Relaxed structures from a DFT study of the bcc Nb(110) / bcc Mo(110) junction

They can include metastable forms and reference structures, such as a clean host or a free molecule. Learned potentials proposed many of the starting structures, and made any amorphous part.

The stack (Mo20Nb20), relaxed in r2SCAN under constraints:
40
Lattice="5.5894 0 0 -1.8631 5.2698 0 0 0 34" pbc="T T F"
Nb 0.932 1.317 6.5
Nb 3.726 1.317 6.5
Nb 0 3.952 6.5
Nb 2.795 3.952 6.5
Nb 0 0 8.921
Nb 2.795 0 8.921
Nb -0.932 2.635 8.921
Nb 1.863 2.635 8.921
Nb 0.932 1.318 11.334
Nb 3.727 1.318 11.334
Nb 0 3.953 11.334
Nb 2.795 3.953 11.334
Nb 0.001 0.001 13.762
Nb 2.795 0.001 13.762
Nb -0.931 2.635 13.762
Nb 1.864 2.635 13.762
Nb 0.933 1.318 16.187
Nb 3.727 1.318 16.187
Nb 0.001 3.953 16.187
Nb 2.796 3.953 16.187
Mo 0 0.001 18.445
Mo 2.795 0.001 18.445
Mo -0.931 2.636 18.445
Mo 1.864 2.636 18.445
Mo 0.933 1.318 20.6
Mo 3.727 1.318 20.599
Mo 0.001 3.953 20.6
Mo 2.796 3.953 20.6
Mo 0.001 0.001 22.785
Mo 2.796 0.001 22.785
Mo -0.93 2.635 22.785
Mo 1.864 2.635 22.785
Mo 0.933 1.318 24.973
Mo 3.728 1.318 24.973
Mo 0.001 3.953 24.973
Mo 2.796 3.953 24.973
Mo 0.002 0 27.153
Mo 2.796 0 27.153
Mo -0.93 2.635 27.153
Mo 1.865 2.635 27.153

One of the parted halves (Nb20), relaxed in r2SCAN with the first 8 atoms held:
20
Lattice="5.5894 0 0 -1.8631 5.2698 0 0 0 34" pbc="T T F"
Nb 0.932 1.317 6.5
Nb 3.726 1.317 6.5
Nb 0 3.952 6.5
Nb 2.795 3.952 6.5
Nb 0 0 8.921
Nb 2.795 0 8.921
Nb -0.932 2.635 8.921
Nb 1.863 2.635 8.921
Nb 0.931 1.317 11.339
Nb 3.726 1.317 11.339
Nb 0 3.953 11.339
Nb 2.794 3.952 11.338
Nb 2.794 0 13.76
Nb 5.588 0 13.761
Nb 1.862 2.635 13.76
Nb 4.657 2.635 13.76
Nb 0.929 1.318 16.085
Nb 3.725 1.317 16.085
Nb -0.002 3.953 16.085
Nb 2.792 3.953 16.085

One of the parted halves (Mo20), relaxed in r2SCAN with the first 8 atoms held:
20
Lattice="5.5894 0 0 -1.8631 5.2698 0 0 0 34" pbc="T T F"
Mo 0.933 1.318 24.973
Mo 3.728 1.318 24.973
Mo 0.001 3.953 24.973
Mo 2.796 3.953 24.973
Mo 0.002 0 27.153
Mo 2.796 0 27.153
Mo -0.93 2.635 27.153
Mo 1.865 2.635 27.153
Mo 0.002 0.001 18.53
Mo 1.865 2.636 18.529
Mo 4.657 2.633 18.529
Mo 0.93 5.268 18.529
Mo 0.933 1.317 20.578
Mo 3.727 1.317 20.578
Mo 0.001 3.951 20.578
Mo 2.796 3.953 20.578
Mo 0.001 0 22.785
Mo 2.796 0 22.786
Mo -0.931 2.635 22.786
Mo 1.865 2.635 22.785
